Relaxed point defects in HfSn3O8 (Pmn21)

Each is one defect in a periodic cell, named by the atoms that it adds and removes. Nearby atoms may have rearranged, and its site needn't be the most stable one. Unless it was free, the lattice is the bulk crystal's, which may come from another functional.

Sn in place of one O atom (Hf12O95Sn37, charge +3, atomic moments summing to 0.8 μB), loosely relaxed in r2SCAN:
144
Lattice="0 0 9.5651 9.614 0 0 0 19.1208 0" pbc="T T T"
Sn 0 5.84 0.031
O 1.601 0.302 0.927
O 4.806 0.296 0.919
O 8.011 0.302 0.928
O 4.806 4.992 0.91
O 1.54 9.824 0.902
O 8.082 9.824 0.917
O 4.807 9.858 0.943
O 1.593 14.599 0.891
O 4.807 14.619 0.928
O 8.02 14.598 0.892
O 1.625 5.04 0.956
O 7.987 5.043 0.957
O -0.001 2.69 1.434
O 3.272 7.395 1.415
O 6.335 7.391 1.412
O 3.19 12.245 1.427
O 6.426 12.244 1.429
O -0.001 17.015 1.437
O 3.198 17.002 1.439
O 6.414 17.002 1.439
O 3.204 2.665 1.455
O 6.409 2.666 1.454
O -0.001 7.389 1.481
O 0.001 12.064 1.595
Sn 1.684 8.208 2.279
Sn 7.925 8.197 2.272
Sn 4.808 13.157 2.349
Sn 1.605 3.558 2.399
Sn 4.806 3.571 2.397
Sn 8.009 3.558 2.399
Sn 4.805 8.386 2.396
Sn 1.662 13.279 2.401
Sn 7.954 13.278 2.403
Hf 1.607 17.948 2.377
Hf 4.807 17.937 2.369
Hf 8.006 17.948 2.377
Sn 0.004 10.57 3.094
O 0 4.536 3.294
O 3.197 4.538 3.294
O 6.417 4.538 3.294
O 3.166 9.298 3.262
O 6.453 9.296 3.256
O 0.001 14.084 3.297
O 3.25 14.089 3.339
O 6.365 14.088 3.339
O 0 18.826 3.328
O 3.206 18.835 3.318
O 6.407 18.835 3.318
O 1.638 11.673 3.743
O 7.981 11.67 3.743
O 1.598 2.119 3.832
O 4.807 2.129 3.834
O 8.016 2.119 3.832
O 4.808 11.668 3.799
O 1.609 16.436 3.812
O 8.004 16.436 3.812
O 4.807 16.473 3.842
O 4.808 6.933 3.855
O 1.585 6.955 3.88
O 8.03 6.956 3.879
Sn 3.227 10.771 4.749
Sn 6.389 10.77 4.747
Hf 0 1.184 4.771
Hf 3.207 1.192 4.768
Hf 6.407 1.191 4.768
Sn 0.001 5.93 4.773
Sn 3.22 5.94 4.763
Sn 6.393 5.94 4.764
Sn 0 15.577 4.77
Sn 3.216 15.572 4.788
Sn 6.397 15.572 4.788
O 1.603 0.292 5.713
O 4.806 0.296 5.711
O 8.01 0.293 5.713
O 4.806 4.999 5.66
O 1.605 5.068 5.706
O 8.009 5.068 5.706
O 4.808 9.816 5.691
O 1.599 14.624 5.692
O 4.807 14.608 5.709
O 8.014 14.624 5.692
O 1.828 9.677 5.789
O 7.782 9.677 5.793
Sn 9.612 10.469 5.876
O 0 2.684 6.205
O 3.2 2.671 6.215
O 6.412 2.672 6.215
O 3.162 12.231 6.216
O 6.453 12.232 6.215
O -0.001 17.011 6.216
O 3.204 17.012 6.225
O 6.408 17.012 6.225
O 3.265 7.34 6.278
O 6.349 7.339 6.28
O 0 7.436 6.254
O 0 12.352 6.367
Sn 1.602 3.568 7.146
Sn 4.806 3.577 7.146
Sn 8.011 3.567 7.145
Sn 4.808 13.131 7.124
Sn 1.689 8.174 7.209
Sn 7.926 8.173 7.211
Sn 4.808 8.37 7.196
Sn 1.64 13.289 7.217
Sn 7.975 13.288 7.218
Hf 1.604 17.943 7.162
Hf 4.807 17.947 7.167
Hf 8.009 17.943 7.162
O 0.001 9.465 7.808
O -0.001 4.521 8.069
O 3.194 4.527 8.062
O 6.419 4.526 8.06
O 0 14.121 8.148
O 3.255 14.082 8.119
O 6.36 14.081 8.12
O -0.001 18.828 8.113
O 3.201 18.844 8.103
O 6.412 18.844 8.103
O 3.195 9.235 8.162
O 6.422 9.232 8.169
O 1.599 2.135 8.602
O 4.806 2.143 8.604
O 8.015 2.135 8.602
O 4.806 6.878 8.635
O 1.61 11.707 8.602
O 4.809 11.651 8.579
O 8.006 11.703 8.606
O 1.616 16.445 8.606
O 7.997 16.446 8.607
O 4.807 16.475 8.625
O 1.567 6.898 8.737
O 8.046 6.898 8.739
Sn 0.003 10.798 9.438
Hf 0 1.202 9.546
Hf 3.205 1.21 9.548
Hf 6.408 1.21 9.548
Sn 3.229 5.904 9.546
Sn 6.382 5.902 9.544
Sn 3.215 10.772 9.551
Sn 6.401 10.77 9.556
Sn 0 15.601 9.562
Sn 3.218 15.567 9.561
Sn 6.395 15.566 9.562
